Relaxed point defects in CaZn3O4 (Pmn21)

Each is one defect in a periodic cell, named by the atoms that it adds and removes. Nearby atoms may have rearranged, and its site needn't be the most stable one. Unless it was free, the lattice is the bulk crystal's, which may come from another functional.

Zn in place of one O atom (Ca8O31Zn25, charge +2), loosely relaxed in r2SCAN:
64
Lattice="6.7465 5.8102 -5.2981 6.7465 -5.8102 -5.2981 -6.7465 5.8102 -5.2981" pbc="T T T"
O 6.735 4.834 -13.686
Zn 8.445 3.851 -13.268
Zn 5.035 3.809 -13.204
O 8.562 3.804 -11.307
O 1.842 3.906 -11.297
O 3.503 0.854 -11.181
O 6.775 1.195 -11.244
Zn 2.04 2.033 -11.206
O 4.961 3.819 -11.242
O 1.88 9.622 -11.188
O 3.405 6.736 -11.007
O 10.119 0.904 -10.881
Zn 5.076 1.957 -10.616
Zn 8.441 1.984 -10.595
Zn 3.421 4.802 -10.565
Zn 1.739 7.778 -10.569
Ca 6.784 4.661 -10.31
Zn 0.603 2.072 -9.213
O 3.382 -1.055 -8.561
O 10.132 -1.122 -8.566
O -1.335 1.934 -8.593
O 5.114 2.031 -8.638
O 8.225 2.088 -8.647
O 3.349 4.615 -8.587
O -1.493 7.837 -8.623
O 1.598 7.822 -8.616
O 6.735 -0.86 -8.325
O 0.004 4.902 -8.298
Zn 8.413 -1.842 -7.975
Ca 10.089 1.048 -8.028
O 6.743 4.933 -8.033
Zn 5.066 -1.893 -7.932
Zn 6.702 1.111 -7.946
Zn -1.622 3.815 -7.866
Zn 1.683 3.835 -7.917
Zn 5.014 3.834 -7.877
Ca 3.362 6.739 -7.903
Zn 0.043 6.896 -7.906
Ca 3.301 1.041 -7.849
Zn 8.465 3.832 -7.816
Zn -0.245 0.644 -7.467
O 4.971 -1.999 -5.955
O 6.768 1.274 -5.982
O 1.819 3.713 -5.959
O -1.786 3.738 -5.925
O 4.869 3.792 -5.943
O 6.853 -4.481 -5.749
O -0.001 1.034 -5.654
O 3.373 0.885 -5.526
Ca 6.742 4.861 -5.41
Zn 4.959 -3.814 -5.334
Zn 3.371 -1.126 -5.288
Ca 6.763 -0.834 -5.336
Zn 5.092 1.992 -5.267
Ca 0.01 4.877 -5.329
Zn -1.737 1.952 -5.161
Zn 3.342 4.723 -5.225
Zn -3.313 4.761 -5.238
Zn 1.694 1.948 -5.141
O 3.419 -1.39 -3.322
O -1.557 2.039 -3.2
O 1.615 2.025 -3.127
Ca 3.496 0.8 -2.921
Zn -0.004 1.103 -2.551

Zn in place of one O atom (Ca8O31Zn25, charge +4), loosely relaxed in r2SCAN:
64
Lattice="6.7465 5.8102 -5.2981 6.7465 -5.8102 -5.2981 -6.7465 5.8102 -5.2981" pbc="T T T"
O 6.807 4.824 -13.638
Zn 5.024 3.888 -13.204
Zn 8.546 3.895 -13.229
Ca 3.318 6.857 -13.137
Zn 1.955 1.815 -11.337
O 4.918 3.801 -11.251
O 8.64 3.773 -11.286
O 6.744 1.118 -11.229
O 1.958 9.664 -11.229
O 3.513 0.822 -11.145
O 9.983 0.791 -11.115
O 1.675 3.714 -11.095
O 3.396 6.663 -10.819
Zn 8.448 1.946 -10.614
Zn 5.044 1.956 -10.601
Zn 1.783 7.869 -10.551
Zn 3.34 4.656 -10.523
Ca 6.799 4.692 -10.431
Zn 0.073 2.807 -9.815
O -1.419 1.881 -8.661
O 8.305 2.076 -8.678
O 0.062 4.382 -8.653
O 5.108 2.021 -8.64
O 3.306 4.457 -8.559
O -1.483 7.911 -8.643
O 1.64 7.873 -8.61
O 3.49 -1.063 -8.523
O 10.077 -1.091 -8.497
O 6.751 4.894 -8.123
Ca 3.425 6.685 -8.142
O 6.763 -0.815 -8.046
Zn 6.737 1.238 -7.972
Zn 8.426 -1.899 -7.856
Zn 5.054 3.829 -7.871
Zn 8.477 3.849 -7.857
Zn 5.093 -1.963 -7.805
Ca 3.345 1.023 -7.819
Zn -1.663 3.756 -7.824
Zn 0.066 7.27 -7.786
Zn 1.672 4.122 -7.682
Zn -0.281 0.725 -7.649
O 6.785 1.574 -6.029
O -1.71 3.72 -5.907
O 4.829 3.871 -5.943
O 6.81 -4.565 -5.752
O 5.127 -2.141 -5.802
O 0.071 1.064 -5.819
O 1.736 3.699 -5.836
Ca 6.755 -0.536 -5.581
O 3.426 0.856 -5.51
Zn 4.767 -4.034 -5.4
Ca 6.775 4.786 -5.362
Zn 3.46 -1.195 -5.251
Zn 5.046 2.081 -5.282
Zn -1.643 1.918 -5.189
Zn -3.247 4.738 -5.218
Zn 3.304 4.725 -5.169
Zn 1.717 1.892 -5.082
Ca -0.026 4.876 -5.058
O 3.453 -1.385 -3.305
O -1.474 2.055 -3.232
O 1.653 1.98 -3.041
Ca 3.579 0.778 -2.914
Zn -0.007 1.022 -2.563

Zn in place of one O atom (Ca8O31Zn25, charge -2), loosely relaxed in r2SCAN:
64
Lattice="6.7465 5.8102 -5.2981 6.7465 -5.8102 -5.2981 -6.7465 5.8102 -5.2981" pbc="T T T"
O 6.745 5.047 -13.473
Zn 5.003 4.097 -13.169
Zn 8.491 4.106 -13.166
Ca 3.272 6.805 -13.074
O 1.904 3.701 -11.318
O 6.746 1.191 -11.186
O 4.944 3.812 -11.234
O 8.548 3.811 -11.232
O 1.759 9.595 -11.212
O 3.404 0.883 -11.072
O 10.088 0.882 -11.07
O 3.307 6.671 -10.795
Zn 1.758 1.896 -10.561
Zn 5.013 1.957 -10.593
Zn 8.48 1.956 -10.591
Ca 6.745 4.893 -10.581
Zn 3.358 4.674 -10.48
Zn 1.617 7.76 -10.513
Ca 0.001 10.7 -10.449
O 3.445 -1.035 -8.597
O 10.049 -1.041 -8.597
O -1.674 1.902 -8.59
O 1.668 1.906 -8.592
O 5.228 1.977 -8.638
O 8.263 1.975 -8.637
O 3.6 4.503 -8.56
O -1.595 8.148 -8.604
O 1.609 8.161 -8.608
O 6.746 -1.021 -8.269
O 6.746 4.925 -8.301
Zn -0.001 5.121 -8.316
Ca -3.183 6.647 -8.071
Ca 3.185 6.649 -8.069
Zn 4.982 -2.054 -7.973
Zn 8.509 -2.055 -7.97
Zn 6.745 0.981 -7.995
Zn -1.837 3.806 -7.954
Zn 1.84 3.807 -7.953
Zn -0.002 1.229 -7.853
Zn 5.219 3.783 -7.853
Zn 8.274 3.782 -7.855
Zn 0.013 7.343 -7.859
Ca 3.471 1 -7.776
O 4.839 -2.112 -6.023
O 6.747 1.154 -6.021
O 6.745 -4.621 -5.875
O -0.001 1.232 -5.865
O -1.902 3.707 -5.893
O 1.898 3.707 -5.895
O 4.987 3.784 -5.912
Ca 6.744 -1.065 -5.673
O 3.44 0.861 -5.496
Zn 4.987 -3.914 -5.261
Zn -3.41 4.768 -5.28
Ca -0.002 4.784 -5.339
Zn 3.408 4.766 -5.279
Zn 3.388 -1.137 -5.181
Zn -1.732 1.909 -5.199
Zn 1.732 1.909 -5.199
Zn 5.131 1.949 -5.213
O 3.148 -1.308 -3.262
O -1.61 1.912 -3.24
O 1.611 1.911 -3.24
Zn 0 1.046 -2.542

Zn in place of one O atom (Ca8O31Zn25, charge +3, atomic moments summing to 0.6 μB), loosely relaxed in r2SCAN:
64
Lattice="6.7465 5.8102 -5.2981 6.7465 -5.8102 -5.2981 -6.7465 5.8102 -5.2981" pbc="T T T"
O 6.763 4.804 -13.656
Zn 5.017 3.883 -13.195
Zn 8.506 3.908 -13.246
Ca 3.323 6.844 -13.199
Zn 1.999 1.895 -11.305
O 8.545 3.782 -11.294
O 3.523 0.821 -11.19
O 6.759 1.121 -11.232
O 1.795 3.783 -11.182
O 4.937 3.791 -11.239
O 1.893 9.625 -11.212
O 10.075 0.869 -11.002
O 3.397 6.696 -10.889
Zn 5.049 1.946 -10.596
Zn 8.457 1.956 -10.592
Zn 1.74 7.802 -10.558
Zn 3.382 4.73 -10.53
Ca 6.762 4.716 -10.377
Zn 0.44 2.469 -9.365
O 8.252 2.063 -8.654
O 3.418 -1.036 -8.58
O -1.415 1.858 -8.617
O 5.113 2.013 -8.628
O 0.078 4.316 -8.65
O 3.369 4.556 -8.554
O -1.503 7.892 -8.63
O 1.649 7.866 -8.606
O 10.1 -1.102 -8.529
O 6.746 -0.862 -8.135
O 6.749 4.934 -8.076
Ca 3.433 6.739 -8.018
Zn 5.036 -1.929 -7.903
Zn 8.438 -1.877 -7.901
Zn 6.714 1.157 -7.93
Zn -1.673 3.748 -7.88
Zn 5.067 3.823 -7.868
Ca 3.292 1.047 -7.845
Zn 8.448 3.832 -7.843
Zn 0.063 7.288 -7.789
Zn 1.745 4.022 -7.734
Zn -0.144 0.724 -7.62
O 6.765 1.374 -5.976
O -1.751 3.74 -5.951
O 4.927 -2.058 -5.948
O 4.866 3.836 -5.937
O 0.043 1.069 -5.766
O 1.778 3.741 -5.846
O 6.829 -4.471 -5.743
Ca 6.711 -0.776 -5.555
O 3.383 0.888 -5.518
Ca 6.761 4.867 -5.372
Zn 4.883 -3.876 -5.327
Zn 3.359 -1.142 -5.28
Zn 5.071 2.038 -5.277
Zn -3.296 4.74 -5.263
Zn -1.688 1.936 -5.22
Zn 3.355 4.759 -5.193
Zn 1.698 1.928 -5.104
Ca -0.03 4.859 -5.131
O 3.412 -1.396 -3.325
O -1.489 2.064 -3.268
O 1.645 1.997 -3.066
Ca 3.541 0.777 -2.936
Zn -0.01 1.084 -2.546

Zn in place of one O atom (Ca8O31Zn25, charge -1, atomic moments summing to 0.6 μB), loosely relaxed in r2SCAN:
64
Lattice="6.7465 5.8102 -5.2981 6.7465 -5.8102 -5.2981 -6.7465 5.8102 -5.2981" pbc="T T T"
O 6.745 5.006 -13.487
Zn 4.997 4.095 -13.166
Zn 8.485 4.082 -13.17
Ca 3.246 6.772 -13.077
O 1.884 3.711 -11.291
O 6.751 1.198 -11.214
O 4.926 3.825 -11.228
O 8.57 3.822 -11.231
O 1.793 9.611 -11.237
O 3.407 0.886 -11.072
O 10.092 0.888 -11.067
O 3.313 6.683 -10.788
Zn 1.752 1.895 -10.561
Zn 5.015 1.962 -10.613
Zn 8.481 1.962 -10.611
Ca 6.749 4.881 -10.597
Zn 3.351 4.682 -10.476
Zn 1.634 7.794 -10.513
Ca 0.002 10.678 -10.473
O 5.213 2.014 -8.656
O 8.284 2.016 -8.655
O 3.45 -1.082 -8.601
O 10.036 -1.065 -8.601
O -1.673 1.842 -8.588
O 1.684 1.825 -8.591
O 1.595 8.129 -8.601
O -1.622 8.154 -8.613
O 3.471 4.512 -8.538
O 6.746 4.907 -8.312
Zn -0.004 5.081 -8.297
O 6.745 -0.969 -8.221
Ca -3.217 6.686 -8.066
Ca 3.22 6.686 -8.058
Zn 8.497 -2.056 -7.951
Zn 6.748 1.069 -7.994
Zn 4.999 -2.056 -7.948
Zn 0.004 1.169 -7.862
Zn -1.821 3.669 -7.881
Zn 1.803 3.667 -7.897
Zn 5.156 3.823 -7.886
Zn 8.332 3.825 -7.883
Zn -0.025 7.317 -7.906
Ca 3.508 0.949 -7.782
O 4.868 -2.098 -5.989
O 6.75 1.223 -6.026
O 6.748 -4.636 -5.878
O 0 1.222 -5.878
O -1.858 3.734 -5.885
O 1.865 3.734 -5.891
O 4.96 3.803 -5.941
Ca 6.75 -0.997 -5.735
O 3.433 0.87 -5.493
Zn 5 -3.915 -5.262
Zn -3.396 4.776 -5.275
Ca 0.005 4.826 -5.257
Zn 3.399 4.773 -5.277
Zn 3.396 -1.127 -5.182
Zn -1.717 1.913 -5.203
Zn 1.72 1.917 -5.207
Zn 5.113 1.982 -5.223
O 3.271 -1.3 -3.242
O -1.589 1.925 -3.246
O 1.588 1.925 -3.249
Zn 0.002 1.028 -2.542
